Relaxed structures: Fm-3m PrH2(111) on P63/mmc Pr(0001)

12 cells of PrH2(111) on 13 of Pr(0001), with [1-21] along [7-5-20]; the film is strained by −1.0% and −1.0% in the plane and +0.6% along its normal. The learned potential PET-MAD placed the film on the substrate, for up to three pairs of terminations. DFT then relaxed up to 6 Å on each side of the interface, with the rest of the substrate held and the rest of the film rigid, and the same atoms of each slab alone.

The interface (96 H and 100 Pr atoms), relaxed in r2SCAN+rVV10:
196
Lattice="-3.7272 12.9113 0 -9.3179 -9.6834 0 0 0 35.84" pbc="T T F"
Pr -9.313 -7.537 6.521
Pr -7.449 -4.309 6.521
Pr -9.313 -1.082 6.521
Pr -5.586 -1.082 6.521
Pr -1.859 -1.082 6.521
Pr -11.176 2.146 6.521
Pr -7.449 2.146 6.521
Pr -3.722 2.146 6.521
Pr -9.313 5.374 6.521
Pr -5.586 5.374 6.521
Pr -1.859 5.374 6.521
Pr -7.449 8.602 6.521
Pr -3.722 8.602 6.521
Pr -7.445 -6.464 9.307
Pr -9.308 -3.237 9.307
Pr -5.581 -3.237 9.307
Pr -11.172 -0.009 9.307
Pr -7.445 -0.009 9.307
Pr -3.718 -0.009 9.307
Pr -13.036 3.219 9.307
Pr -9.308 3.219 9.307
Pr -5.581 3.219 9.307
Pr -1.854 3.219 9.307
Pr -7.445 6.447 9.307
Pr -3.718 6.447 9.307
Pr -5.581 9.675 9.307
Pr -5.444 -5.466 12.238
Pr -9.259 -5.206 12.24
Pr -11.34 4.216 12.214
Pr -5.584 1.085 12.299
Pr -5.546 7.44 12.348
Pr -3.686 -2.201 12.399
Pr -11.123 -2.104 12.375
Pr -7.211 -2.063 12.418
Pr -9.398 1.06 12.391
Pr -2.018 1.237 12.412
Pr -7.514 4.07 12.41
Pr -3.695 4.367 12.387
Pr -3.822 10.769 12.355
Pr -7.47 -6.522 14.802
Pr -8.863 -2.542 15.401
Pr -0.918 -0.027 15.401
Pr -7.054 5.608 15.413
Pr -4.713 -0.902 15.472
Pr -11.419 0.285 15.485
Pr -7.712 1.21 15.462
Pr -4.371 2.76 15.47
Pr -10.203 3.596 15.543
Pr -3.329 6.39 15.501
Pr -5.831 9.264 15.478
Pr -10.384 -5.983 15.554
Pr -5.568 -4.256 15.562
H -9.755 -6.014 17.849
H -5.903 -4.819 17.846
H -8.737 -2.283 17.774
H -4.947 -1.107 17.823
H -1.215 -0.054 17.77
H -7.78 1.477 17.818
H -4.124 2.639 17.827
H -10.519 4.156 17.839
H -6.903 5.348 17.778
H -5.901 9.137 17.848
H -11.484 0.405 17.852
H -3.203 6.379 17.866
Pr -8.99 -8.147 18.555
Pr -8.131 -4.414 18.558
Pr -10.906 -1.741 18.588
Pr -7.152 -0.668 18.57
Pr -3.405 0.51 18.58
Pr -6.299 3.165 18.578
Pr -9.057 5.882 18.554
Pr -5.353 6.955 18.589
Pr -4.33 10.709 18.582
Pr -4.326 -3.246 18.658
Pr -9.944 2.002 18.652
Pr -2.585 4.242 18.66
H -7.482 -6.53 19.423
H -10.286 -3.876 19.447
H -6.554 -2.803 19.428
H -2.765 -1.632 19.438
H -9.321 -0.152 19.437
H -5.618 1.001 19.398
H -1.854 2.092 19.432
H -12.103 2.626 19.441
H -8.446 3.713 19.429
H -4.765 4.79 19.44
H -7.511 7.482 19.444
H -3.754 8.535 19.427
H -9.026 -8.141 20.953
H -8.102 -4.389 20.956
H -4.364 -3.291 21.019
H -10.895 -1.704 20.981
H -7.166 -0.629 20.954
H -3.433 0.472 20.959
H -9.96 2.058 21.015
H -6.254 3.156 20.959
H -2.532 4.231 21.022
H -9.043 5.844 20.953
H -5.32 6.922 20.981
H -4.365 10.69 20.975
Pr -7.479 -6.533 21.83
Pr -10.274 -3.849 21.826
Pr -6.547 -2.769 21.822
Pr -2.806 -1.677 21.822
Pr -9.334 -0.094 21.821
Pr -5.616 0.999 21.792
Pr -1.884 2.076 21.824
Pr -12.134 2.616 21.822
Pr -8.417 3.69 21.822
Pr -4.704 4.767 21.824
Pr -7.486 7.455 21.824
Pr -3.752 8.532 21.807
H -4.994 -1.147 22.648
H -7.787 1.534 22.648
H -4.069 2.609 22.649
H -9.651 -5.997 22.653
H -5.932 -4.92 22.652
H -8.721 -2.239 22.653
H -1.261 -0.07 22.653
H -11.515 0.457 22.651
H -10.588 4.229 22.652
H -6.871 5.304 22.654
H -3.137 6.378 22.651
H -5.926 9.072 22.65
H -7.483 -6.533 24.172
H -10.279 -3.844 24.172
H -6.551 -2.768 24.172
H -2.824 -1.692 24.172
H -9.347 -0.078 24.172
H -5.62 0.998 24.172
H -1.893 2.074 24.172
H -12.142 2.612 24.172
H -8.415 3.688 24.172
H -4.688 4.764 24.172
H -7.483 7.454 24.172
H -3.756 8.53 24.172
Pr -9.658 -5.997 25.049
Pr -5.93 -4.921 25.049
Pr -8.726 -2.232 25.049
Pr -4.999 -1.156 25.049
Pr -1.271 -0.08 25.049
Pr -11.521 0.458 25.049
Pr -7.794 1.534 25.049
Pr -4.067 2.61 25.049
Pr -10.589 4.224 25.049
Pr -6.862 5.3 25.049
Pr -3.135 6.376 25.049
Pr -5.93 9.066 25.049
H -9.038 -8.147 25.953
H -8.106 -4.381 25.953
H -4.379 -3.305 25.953
H -10.902 -1.692 25.953
H -7.175 -0.616 25.953
H -3.447 0.46 25.953
H -9.97 2.074 25.953
H -6.243 3.15 25.953
H -2.516 4.226 25.953
H -9.038 5.84 25.953
H -5.311 6.916 25.953
H -4.379 10.682 25.953
H -9.655 -5.989 27.489
H -5.928 -4.913 27.489
H -8.723 -2.223 27.489
H -4.996 -1.147 27.489
H -1.269 -0.071 27.489
H -11.518 0.467 27.489
H -7.791 1.543 27.489
H -4.064 2.619 27.489
H -10.586 4.233 27.489
H -6.859 5.309 27.489
H -3.132 6.385 27.489
H -5.928 9.074 27.489
Pr -9.036 -8.146 28.29
Pr -8.104 -4.381 28.29
Pr -4.377 -3.305 28.29
Pr -10.899 -1.691 28.29
Pr -7.172 -0.615 28.29
Pr -3.445 0.461 28.29
Pr -9.967 2.075 28.29
Pr -6.24 3.151 28.29
Pr -2.513 4.227 28.29
Pr -9.036 5.841 28.29
Pr -5.308 6.917 28.29
Pr -4.377 10.682 28.29
H -7.483 -6.53 29.261
H -10.278 -3.84 29.261
H -6.551 -2.764 29.261
H -2.824 -1.688 29.261
H -9.347 -0.075 29.261
H -5.619 1.001 29.261
H -1.892 2.077 29.261
H -12.142 2.615 29.261
H -8.415 3.691 29.261
H -4.688 4.767 29.261
H -7.483 7.457 29.261
H -3.756 8.533 29.261

The strained slab of Fm-3m PrH2(111) alone (96 H and 48 Pr atoms), relaxed in r2SCAN+rVV10:
144
Lattice="-3.7272 12.9113 0 -9.3179 -9.6834 0 0 0 25.6" pbc="T T F"
H -9.677 -6.122 7.114
H -5.95 -5.046 7.114
H -8.745 -2.356 7.114
H -5.018 -1.28 7.114
H -1.291 -0.204 7.114
H -11.541 0.334 7.114
H -7.814 1.41 7.114
H -4.087 2.486 7.114
H -10.609 4.1 7.114
H -6.882 5.176 7.114
H -3.155 6.252 7.114
H -5.95 8.942 7.114
Pr -9.055 -8.274 8.078
Pr -8.123 -4.508 8.078
Pr -4.396 -3.432 8.078
Pr -10.919 -1.818 8.078
Pr -7.192 -0.742 8.078
Pr -3.464 0.334 8.078
Pr -9.987 1.948 8.078
Pr -6.26 3.024 8.078
Pr -2.533 4.1 8.078
Pr -9.055 5.714 8.078
Pr -5.328 6.79 8.078
Pr -4.396 10.555 8.078
H -7.503 -6.659 8.796
H -10.298 -3.97 8.796
H -6.571 -2.894 8.796
H -2.844 -1.818 8.796
H -9.367 -0.204 8.796
H -5.639 0.872 8.796
H -1.912 1.948 8.796
H -12.162 2.486 8.796
H -8.435 3.562 8.796
H -4.708 4.638 8.796
H -7.503 7.328 8.796
H -3.776 8.404 8.796
H -9.059 -8.272 10.374
H -8.127 -4.507 10.374
H -4.399 -3.431 10.374
H -10.922 -1.817 10.374
H -7.195 -0.741 10.374
H -3.468 0.335 10.374
H -9.99 1.949 10.374
H -6.263 3.025 10.374
H -2.536 4.101 10.374
H -9.059 5.715 10.374
H -5.331 6.791 10.374
H -4.399 10.557 10.374
Pr -7.505 -6.659 11.214
Pr -10.3 -3.969 11.214
Pr -6.573 -2.893 11.214
Pr -2.846 -1.817 11.214
Pr -9.368 -0.203 11.214
Pr -5.641 0.873 11.214
Pr -1.914 1.949 11.214
Pr -12.164 2.487 11.214
Pr -8.437 3.563 11.214
Pr -4.709 4.639 11.214
Pr -7.505 7.329 11.214
Pr -3.778 8.405 11.214
H -9.678 -6.121 12.058
H -5.951 -5.045 12.058
H -8.746 -2.355 12.058
H -5.019 -1.279 12.058
H -1.292 -0.203 12.058
H -11.541 0.335 12.058
H -7.814 1.411 12.058
H -4.087 2.487 12.058
H -10.61 4.1 12.058
H -6.883 5.176 12.058
H -3.155 6.252 12.058
H -5.951 8.942 12.058
H -7.5 -6.658 13.576
H -10.296 -3.969 13.576
H -6.569 -2.893 13.576
H -2.841 -1.817 13.576
H -9.364 -0.203 13.576
H -5.637 0.873 13.576
H -1.91 1.949 13.576
H -12.159 2.487 13.576
H -8.432 3.563 13.576
H -4.705 4.639 13.576
H -7.5 7.329 13.576
H -3.773 8.405 13.576
Pr -9.675 -6.122 14.453
Pr -5.947 -5.047 14.453
Pr -8.743 -2.357 14.453
Pr -5.016 -1.281 14.453
Pr -1.288 -0.205 14.453
Pr -11.538 0.333 14.453
Pr -7.811 1.409 14.453
Pr -4.084 2.485 14.453
Pr -10.606 4.099 14.453
Pr -6.879 5.175 14.453
Pr -3.152 6.251 14.453
Pr -5.947 8.941 14.453
H -9.055 -8.272 15.357
H -8.123 -4.506 15.357
H -4.396 -3.43 15.357
H -10.919 -1.817 15.357
H -7.192 -0.741 15.357
H -3.464 0.335 15.357
H -9.987 1.949 15.357
H -6.26 3.025 15.357
H -2.533 4.101 15.357
H -9.055 5.715 15.357
H -5.328 6.791 15.357
H -4.396 10.557 15.357
H -9.672 -6.114 16.893
H -5.945 -5.038 16.893
H -8.74 -2.348 16.893
H -5.013 -1.272 16.893
H -1.286 -0.196 16.893
H -11.535 0.342 16.893
H -7.808 1.418 16.893
H -4.081 2.494 16.893
H -10.603 4.107 16.893
H -6.876 5.183 16.893
H -3.149 6.259 16.893
H -5.945 8.949 16.893
Pr -9.053 -8.272 17.693
Pr -8.121 -4.506 17.693
Pr -4.394 -3.43 17.693
Pr -10.916 -1.816 17.693
Pr -7.189 -0.74 17.693
Pr -3.462 0.336 17.693
Pr -9.984 1.95 17.693
Pr -6.257 3.026 17.693
Pr -2.53 4.102 17.693
Pr -9.053 5.716 17.693
Pr -5.325 6.792 17.693
Pr -4.394 10.557 17.693
H -7.5 -6.655 18.664
H -10.295 -3.965 18.664
H -6.568 -2.89 18.664
H -2.841 -1.813 18.664
H -9.364 -0.2 18.664
H -5.636 0.876 18.664
H -1.909 1.952 18.664
H -12.159 2.49 18.664
H -8.432 3.566 18.664
H -4.705 4.642 18.664
H -7.5 7.332 18.664
H -3.773 8.408 18.664
